Relaxed surfaces of InN (Fm-3m)

Miller indices refer to the conventional cell with roughly a = 4.7 Å. A slab's termination, or an adsorbate's site, needn't be the most stable one. Unless it was free, the lattice is the bulk crystal's, which may come from another functional.

A (100) slab (4 In and 4 N atoms), relaxed in RPBE:
8
Lattice="3.354 0 0 0 3.354 0 0 0 21.4548" pbc="T T F"
In 0 0 7.2
N 1.677 1.677 7.189
N 0 0 9.544
In 1.677 1.677 9.536
In 0 0 11.918
N 1.677 1.677 11.911
N 0 0 14.266
In 1.677 1.677 14.255

A (100) slab with H added as an adsorbate (1 H, 16 In and 16 N atoms), relaxed in RPBE with the first 16 atoms held:
33
Lattice="6.7079 0 0 0 6.7079 0 0 0 21.4548" pbc="T T F"
N 1.677 1.677 5.939
N 5.031 1.677 5.939
N 1.677 5.031 5.939
N 5.031 5.031 5.939
In 0 0 5.95
In 3.354 0 5.95
In 0 3.354 5.95
In 3.354 3.354 5.95
N 0 0 8.294
N 3.354 0 8.294
In 1.677 1.677 8.286
In 5.031 1.677 8.286
N 0 3.354 8.294
N 3.354 3.354 8.294
In 1.677 5.031 8.286
In 5.031 5.031 8.286
In 0 0 10.535
In 3.354 0 10.701
N 1.641 1.641 10.719
N 5.067 1.641 10.719
In 0 3.354 10.701
In 3.354 3.354 10.673
N 1.641 5.067 10.719
N 5.067 5.067 10.719
N 3.354 3.354 13.009
N 3.354 0 13.054
In 1.7 1.7 13.06
In 5.008 1.7 13.06
N 0 3.354 13.054
In 1.7 5.008 13.06
In 5.008 5.008 13.06
N 0 0 13.531
H 0 0 14.568

A (100) slab (16 In and 16 N atoms), relaxed in RPBE with the first 16 atoms held:
32
Lattice="6.7079 0 0 0 6.7079 0 0 0 21.4548" pbc="T T F"
N 1.677 1.677 5.939
N 5.031 1.677 5.939
N 1.677 5.031 5.939
N 5.031 5.031 5.939
In 0 0 5.95
In 3.354 0 5.95
In 0 3.354 5.95
In 3.354 3.354 5.95
N 0 0 8.294
N 3.354 0 8.294
In 1.677 1.677 8.286
In 5.031 1.677 8.286
N 0 3.354 8.294
N 3.354 3.354 8.294
In 1.677 5.031 8.286
In 5.031 5.031 8.286
In 0 0 10.667
In 3.354 0 10.668
N 1.677 1.677 10.661
N 5.031 1.677 10.661
In 0 3.354 10.668
In 3.354 3.354 10.668
N 1.677 5.031 10.661
N 5.031 5.031 10.661
N 0 0 13.014
N 3.354 0 13.016
In 1.677 1.677 13.005
In 5.031 1.677 13.005
N 0 3.354 13.016
N 3.354 3.354 13.015
In 1.677 5.031 13.005
In 5.031 5.031 13.005

A (100) slab with O added as an adsorbate (16 In, 16 N and 1 O atoms), relaxed in r2SCAN with the first 16 atoms held:
33
Lattice="6.5831 0 0 0 6.5831 0 0 0 21.3224" pbc="T T F"
In 0 0 5.939
In 3.292 0 5.939
N 1.646 1.646 5.933
N 4.937 1.646 5.933
In 0 3.292 5.939
In 3.292 3.292 5.939
N 1.646 4.937 5.933
N 4.937 4.937 5.933
N 0 0 8.247
N 3.292 0 8.247
In 1.646 1.646 8.245
In 4.937 1.646 8.245
N 0 3.292 8.247
N 3.292 3.292 8.247
In 1.646 4.937 8.245
In 4.937 4.937 8.245
In 3.292 3.303 10.539
In 3.292 0.019 10.592
N 1.639 1.635 10.608
N 4.944 1.635 10.608
In 0 3.29 10.57
N 1.662 4.944 10.562
N 4.921 4.944 10.562
In 0 6.575 10.563
N 0 3.274 12.804
N 3.292 0.111 12.898
In 1.696 1.754 12.931
In 4.887 1.754 12.931
N 3.292 3.369 12.915
In 1.701 4.893 12.883
In 4.882 4.893 12.883
N 0 6.188 12.94
O 0 0.704 13.868

A (100) slab with O added as an adsorbate (16 In, 16 N and 1 O atoms), relaxed in r2SCAN with the first 16 atoms held:
33
Lattice="6.5831 0 0 0 6.5831 0 0 0 21.3224" pbc="T T F"
In 0 0 5.939
In 3.292 0 5.939
N 1.646 1.646 5.933
N 4.937 1.646 5.933
In 0 3.292 5.939
In 3.292 3.292 5.939
N 1.646 4.937 5.933
N 4.937 4.937 5.933
N 0 0 8.247
N 3.292 0 8.247
In 1.646 1.646 8.245
In 4.937 1.646 8.245
N 0 3.292 8.247
N 3.292 3.292 8.247
In 1.646 4.937 8.245
In 4.937 4.937 8.245
In 0.008 0.008 10.542
In 3.287 0.001 10.588
N 1.622 1.622 10.611
N 4.927 1.651 10.566
In 0.001 3.287 10.588
In 3.288 3.288 10.562
N 1.651 4.927 10.566
N 4.965 4.965 10.59
In 4.934 1.635 12.873
N 3.302 3.302 12.888
N 6.577 3.25 12.858
In 1.635 4.934 12.873
In 4.867 4.867 12.922
N 6.412 6.412 12.942
N 3.25 6.577 12.858
In 1.729 1.729 12.997
O 0.46 0.46 14.14

A (100) slab (16 In and 16 N atoms), relaxed in r2SCAN with the first 16 atoms held:
32
Lattice="6.5831 0 0 0 6.5831 0 0 0 21.3224" pbc="T T F"
In 0 0 5.939
In 3.292 0 5.939
N 1.646 1.646 5.933
N 4.937 1.646 5.933
In 0 3.292 5.939
In 3.292 3.292 5.939
N 1.646 4.937 5.933
N 4.937 4.937 5.933
N 0 0 8.247
N 3.292 0 8.247
In 1.646 1.646 8.245
In 4.937 1.646 8.245
N 0 3.292 8.247
N 3.292 3.292 8.247
In 1.646 4.937 8.245
In 4.937 4.937 8.245
In 3.292 0.013 10.578
N 1.646 1.645 10.573
N 4.937 1.645 10.573
In 0 3.276 10.577
In 3.292 3.304 10.577
N 1.646 4.936 10.572
N 4.937 4.936 10.572
In 0 6.568 10.578
N 3.292 0.131 12.896
In 1.645 1.644 12.889
In 4.938 1.644 12.889
N 0 3.159 12.895
N 3.292 3.423 12.897
In 1.646 4.935 12.888
In 4.937 4.935 12.888
N 0 6.45 12.9

A (100) slab with S added as an adsorbate (16 In, 16 N and 1 S atoms), relaxed in r2SCAN with the first 16 atoms held:
33
Lattice="6.5831 0 0 0 6.5831 0 0 0 21.3224" pbc="T T F"
In 0 0 5.939
In 3.292 0 5.939
N 1.646 1.646 5.933
N 4.937 1.646 5.933
In 0 3.292 5.939
In 3.292 3.292 5.939
N 1.646 4.937 5.933
N 4.937 4.937 5.933
N 0 0 8.247
N 3.292 0 8.247
In 1.646 1.646 8.245
In 4.937 1.646 8.245
N 0 3.292 8.247
N 3.292 3.292 8.247
In 1.646 4.937 8.245
In 4.937 4.937 8.245
In 3.29 0 10.547
In 0.022 0 10.593
N 4.958 1.648 10.566
N 1.627 1.653 10.601
In 0.008 3.292 10.553
In 3.276 3.292 10.565
N 1.627 4.93 10.601
N 4.958 4.935 10.566
N 3.223 3.292 12.769
N 0.078 0 12.866
N 3.362 0 12.888
In 4.879 1.6 12.862
In 4.879 4.983 12.862
In 1.732 1.588 12.982
In 1.732 4.996 12.982
N 6.18 3.292 13.082
S 0.581 3.292 14.563

A (100) slab with S added as an adsorbate (16 In, 16 N and 1 S atoms), relaxed in r2SCAN with the first 16 atoms held:
33
Lattice="6.5831 0 0 0 6.5831 0 0 0 21.3224" pbc="T T F"
In 0 0 5.939
In 3.292 0 5.939
N 1.646 1.646 5.933
N 4.937 1.646 5.933
In 0 3.292 5.939
In 3.292 3.292 5.939
N 1.646 4.937 5.933
N 4.937 4.937 5.933
N 0 0 8.247
N 3.292 0 8.247
In 1.646 1.646 8.245
In 4.937 1.646 8.245
N 0 3.292 8.247
N 3.292 3.292 8.247
In 1.646 4.937 8.245
In 4.937 4.937 8.245
In 0.005 0.005 10.539
In 3.281 0.007 10.588
N 1.623 1.623 10.605
N 4.941 1.638 10.575
In 0.007 3.281 10.588
In 3.283 3.283 10.563
N 1.638 4.941 10.575
N 4.958 4.958 10.57
N 3.249 0.011 12.836
N 0.011 3.249 12.836
In 4.936 1.637 12.895
N 3.313 3.313 12.876
In 1.637 4.936 12.895
In 4.86 4.86 12.885
In 1.746 1.746 13.048
N 6.382 6.382 12.993
S 0.365 0.365 14.652

A (100) slab (16 In and 16 N atoms), relaxed in HSE06+D4 with the first 16 atoms held:
32
Lattice="6.5831 0 0 0 6.5831 0 0 0 21.3224" pbc="T T F"
In 0 0 5.939
In 3.292 0 5.939
N 1.646 1.646 5.933
N 4.937 1.646 5.933
In 0 3.292 5.939
In 3.292 3.292 5.939
N 1.646 4.937 5.933
N 4.937 4.937 5.933
N 0 0 8.247
N 3.292 0 8.247
In 1.646 1.646 8.245
In 4.937 1.646 8.245
N 0 3.292 8.247
N 3.292 3.292 8.247
In 1.646 4.937 8.245
In 4.937 4.937 8.245
In 3.292 0.02 10.528
N 1.646 1.646 10.523
N 4.937 1.646 10.523
In 0 3.271 10.528
In 3.292 3.311 10.528
N 1.646 4.937 10.524
N 4.937 4.937 10.524
In 0 6.563 10.528
N 3.292 0.17 12.821
In 1.646 1.645 12.797
In 4.937 1.645 12.797
N 0 3.121 12.823
N 3.292 3.462 12.823
In 1.646 4.937 12.797
In 4.937 4.937 12.797
N 0 6.414 12.822

A (100) slab with O added as an adsorbate (16 In, 16 N and 1 O atoms), relaxed in HSE06+D4 with the first 16 atoms held:
33
Lattice="6.5831 0 0 0 6.5831 0 0 0 21.3224" pbc="T T F"
In 0 0 5.939
In 3.292 0 5.939
N 1.646 1.646 5.933
N 4.937 1.646 5.933
In 0 3.292 5.939
In 3.292 3.292 5.939
N 1.646 4.937 5.933
N 4.937 4.937 5.933
N 0 0 8.247
N 3.292 0 8.247
In 1.646 1.646 8.245
In 4.937 1.646 8.245
N 0 3.292 8.247
N 3.292 3.292 8.247
In 1.646 4.937 8.245
In 4.937 4.937 8.245
In 3.292 0.022 10.548
In 0 3.288 10.522
In 3.292 3.307 10.497
N 1.666 4.943 10.51
N 4.917 4.943 10.51
In 0 6.573 10.527
N 1.638 1.635 10.555
N 4.945 1.635 10.555
N 0 3.277 12.725
N 3.292 0.126 12.82
In 1.694 1.759 12.842
In 4.889 1.759 12.842
N 3.292 3.38 12.837
In 1.692 4.893 12.794
In 4.891 4.893 12.794
N 0 6.183 12.845
O 0 0.708 13.746

A (100) slab with S added as an adsorbate (16 In, 16 N and 1 S atoms), relaxed in HSE06+D4 with the first 16 atoms held:
33
Lattice="6.5831 0 0 0 6.5831 0 0 0 21.3224" pbc="T T F"
In 0 0 5.939
In 3.292 0 5.939
N 1.646 1.646 5.933
N 4.937 1.646 5.933
In 0 3.292 5.939
In 3.292 3.292 5.939
N 1.646 4.937 5.933
N 4.937 4.937 5.933
N 0 0 8.247
N 3.292 0 8.247
In 1.646 1.646 8.245
In 4.937 1.646 8.245
N 0 3.292 8.247
N 3.292 3.292 8.247
In 1.646 4.937 8.245
In 4.937 4.937 8.245
In 0.021 0 10.545
In 3.29 0 10.502
N 4.956 1.645 10.514
In 0.007 3.292 10.525
In 3.275 3.292 10.518
N 4.956 4.938 10.514
N 1.626 1.652 10.556
N 1.626 4.931 10.556
N 3.227 3.292 12.691
N 0.077 0 12.788
N 3.366 0 12.816
In 4.878 1.602 12.77
In 4.878 4.981 12.77
In 1.74 1.584 12.89
In 1.74 4.999 12.89
N 6.168 3.292 12.97
S 0.579 3.292 14.429

A (100) slab (4 In and 4 N atoms), relaxed in r2SCAN:
8
Lattice="3.2915 0 0 0 3.2915 0 0 0 21.3224" pbc="T T F"
In 0 0 7.189
N 1.646 1.646 7.183
N 0 0 9.497
In 1.646 1.646 9.495
In 0 0 11.828
N 1.646 1.646 11.825
N 0 0 14.139
In 1.646 1.646 14.133

A (100) slab with CO added as an adsorbate (1 C, 16 In, 16 N and 1 O atoms), relaxed in r2SCAN with the first 16 atoms held:
34
Lattice="6.5831 0 0 0 6.5831 0 0 0 21.3224" pbc="T T F"
In 0 0 5.939
In 3.292 0 5.939
N 1.646 1.646 5.933
N 4.937 1.646 5.933
In 0 3.292 5.939
In 3.292 3.292 5.939
N 1.646 4.937 5.933
N 4.937 4.937 5.933
N 0 0 8.247
N 3.292 0 8.247
In 1.646 1.646 8.245
In 4.937 1.646 8.245
N 0 3.292 8.247
N 3.292 3.292 8.247
In 1.646 4.937 8.245
In 4.937 4.937 8.245
In 6.581 0.011 10.473
N 1.671 1.625 10.519
In 3.251 0.017 10.602
In 0.026 3.28 10.602
In 3.299 3.291 10.586
N 1.588 4.966 10.55
N 4.938 4.969 10.65
N 4.979 1.593 10.68
N 0.246 3.147 12.768
N 2.99 6.499 12.846
N 3.386 3.327 12.9
In 4.656 5.071 12.931
In 1.857 1.736 13.023
In 1.541 4.864 13.021
In 5.041 1.919 13.122
N 6.346 5.819 13.893
C 6.349 0.484 14.268
O 0.743 1.047 14.847

A (100) slab with CO added as an adsorbate (1 C, 16 In, 16 N and 1 O atoms), relaxed in r2SCAN with the first 16 atoms held:
34
Lattice="6.5831 0 0 0 6.5831 0 0 0 21.3224" pbc="T T F"
In 0 0 5.939
In 3.292 0 5.939
N 1.646 1.646 5.933
N 4.937 1.646 5.933
In 0 3.292 5.939
In 3.292 3.292 5.939
N 1.646 4.937 5.933
N 4.937 4.937 5.933
N 0 0 8.247
N 3.292 0 8.247
In 1.646 1.646 8.245
In 4.937 1.646 8.245
N 0 3.292 8.247
N 3.292 3.292 8.247
In 1.646 4.937 8.245
In 4.937 4.937 8.245
In 0 0 10.453
In 3.292 0 10.609
N 1.614 1.614 10.631
N 4.969 1.614 10.631
In 0 3.292 10.609
In 3.292 3.292 10.553
N 1.615 4.969 10.631
N 4.968 4.969 10.631
N 3.292 0.004 12.936
N 0 3.291 12.936
N 3.292 3.292 12.855
In 1.714 1.714 12.956
In 4.869 1.714 12.956
In 1.714 4.869 12.96
In 4.869 4.869 12.96
N 0 0.023 13.892
C 0 0.027 15.124
O 0 0.026 16.291

A (100) slab with CO added as an adsorbate (1 C, 16 In, 16 N and 1 O atoms), relaxed in HSE06+D4 with the first 16 atoms held:
34
Lattice="6.5831 0 0 0 6.5831 0 0 0 21.3224" pbc="T T F"
In 0 0 5.939
In 3.292 0 5.939
N 1.646 1.646 5.933
N 4.937 1.646 5.933
In 0 3.292 5.939
In 3.292 3.292 5.939
N 1.646 4.937 5.933
N 4.937 4.937 5.933
N 0 0 8.247
N 3.292 0 8.247
In 1.646 1.646 8.245
In 4.937 1.646 8.245
N 0 3.292 8.247
N 3.292 3.292 8.247
In 1.646 4.937 8.245
In 4.937 4.937 8.245
In 6.579 0.01 10.44
N 1.678 1.626 10.478
In 0.032 3.283 10.549
In 3.299 3.293 10.539
N 1.578 4.974 10.505
In 3.246 0.022 10.551
N 4.991 1.581 10.637
N 4.934 4.963 10.589
N 0.282 3.145 12.689
N 3.41 3.317 12.814
In 4.61 5.093 12.846
N 2.959 6.484 12.765
In 1.882 1.743 12.941
In 1.513 4.877 12.924
In 5.075 1.96 13.022
N 6.317 5.83 13.741
C 6.328 0.491 14.129
O 0.731 1.019 14.716

A (100) slab (7 In and 7 N atoms), relaxed in r2SCAN+rVV10:
14
Lattice="3.2823 0 0 0 3.2823 0 0 0 28.2655" pbc="T T F"
In 0 0 7.187
N 1.641 1.641 7.18
N 0 0 9.49
In 1.641 1.641 9.488
In 0 0 11.811
N 1.641 1.641 11.811
N 0 0 14.133
In 1.641 1.641 14.133
In 0 0 16.454
N 1.641 1.641 16.454
N 0 0 18.775
In 1.641 1.641 18.777
In 0 0 21.078
N 1.641 1.641 21.086

A (100) slab (10 In and 10 N atoms), relaxed in r2SCAN+rVV10 with the first 4 atoms held:
20
Lattice="3.2823 0 0 0 3.2823 0 0 0 35.2282" pbc="T T F"
In 0 0 16.454
N 1.641 1.641 16.454
N 0 0 18.775
In 1.641 1.641 18.775
In 0 0 7.187
N 1.641 1.641 7.18
N 0 0 9.49
In 1.641 1.641 9.488
In 0 0 11.811
N 1.641 1.641 11.811
N 0 0 14.133
In 1.641 1.641 14.133
In 0 0 21.095
N 1.641 1.641 21.095
N 0 0 23.417
In 1.641 1.641 23.417
In 0 0 25.74
N 1.641 1.641 25.738
N 0 0 28.048
In 1.641 1.641 28.041
